Relaxed structures: P213 PtAl(100) on P42/nmc ZrO2(001)

1 cell of PtAl(100) on 2 of ZrO2(001), with [001] along [110]; the film is strained by +4.4% and +4.4% in the plane and −3.5% along its normal. The learned potential PET-MAD placed the film on the substrate, for up to three pairs of terminations. DFT then relaxed up to 6 Å on each side of the interface, with the rest of the substrate held and the rest of the film rigid, and the same atoms of each slab alone.

The interface (10 Al, 28 O, 10 Pt and 14 Zr atoms), relaxed in r2SCAN+rVV10:
62
Lattice="3.5958 3.5958 0 -3.5958 3.5958 0 0 0 43.2" pbc="T T F"
O -1.817 3.603 7.064
O 1.779 3.603 7.064
Zr 1.781 1.804 8.012
Zr 1.781 5.4 8.012
O -0.016 1.808 8.949
O -0.016 5.404 8.949
O -1.815 3.605 9.681
O 1.781 3.605 9.681
Zr -0.019 3.597 10.651
Zr 3.577 3.597 10.651
O -0.007 1.799 11.657
O -0.007 5.395 11.657
O -1.8 3.596 12.261
O 1.796 3.596 12.261
Zr -1.798 1.798 13.271
Zr 1.798 1.798 13.271
O 0 1.798 14.312
O 0 5.394 14.312
O -1.798 3.596 14.83
O 1.798 3.596 14.83
Zr 0 0 15.871
Zr 0 3.596 15.871
O 0 1.798 16.913
O 0 5.394 16.913
O -1.798 3.596 17.431
O 1.798 3.596 17.431
Zr -1.798 1.798 18.472
Zr 1.798 1.798 18.472
O 0.006 1.896 19.46
O -0.01 5.38 19.509
O -1.828 3.595 20.047
O 1.852 3.677 20.121
Zr -0.024 3.584 21.004
Zr -3.566 3.573 21.172
O 0.434 1.857 21.966
O -0.036 5.308 22.104
O -1.771 3.447 22.751
O 2.218 3.756 22.916
Zr -1.695 5.353 23.565
Zr -1.702 1.812 23.993
O 0.214 2.559 24.448
O -0.006 5.55 24.705
Al 0.46 2.634 26.226
Pt -1.982 3.882 26.495
Al -0.212 5.721 26.532
Pt 2.23 4.522 26.89
Pt -0.093 3.634 28.505
Al 0.815 1.226 28.595
Al 1.609 5.466 29.212
Pt 2.792 2.899 29.278
Al 0.652 2.955 30.814
Pt -1.86 4.064 30.798
Pt 2.405 4.78 31.624
Al -0.039 5.886 31.615
Al 1.013 1.224 33.119
Pt -0.068 3.663 33.1
Al -1.917 1.951 33.922
Pt 2.817 2.972 33.894
Pt -1.89 4.162 35.463
Al 0.569 2.972 35.562
Pt 2.346 4.745 36.127
Al 0.03 5.872 36.182

The strained slab of P213 PtAl(100) alone (10 Al and 10 Pt atoms), relaxed in r2SCAN+rVV10:
20
Lattice="3.5958 3.5958 0 -3.5958 3.5958 0 0 0 23.04" pbc="T T F"
Al 0.6 2.78 6.56
Pt -1.907 4.054 6.624
Al -0.109 5.861 7.144
Pt 2.285 4.706 7.254
Al 0.904 1.158 8.82
Pt -0.107 3.612 8.833
Pt 2.796 2.904 9.604
Al 1.631 5.42 9.579
Al 0.588 2.871 11.125
Pt -1.923 4.025 11.115
Pt 2.344 4.702 11.947
Al -0.099 5.808 11.937
Al 0.952 1.146 13.442
Pt -0.128 3.584 13.423
Pt 2.756 2.893 14.216
Al 1.618 5.468 14.245
Pt -1.951 4.084 15.785
Al 0.508 2.894 15.885
Pt 2.285 4.666 16.45
Al -0.031 5.794 16.505
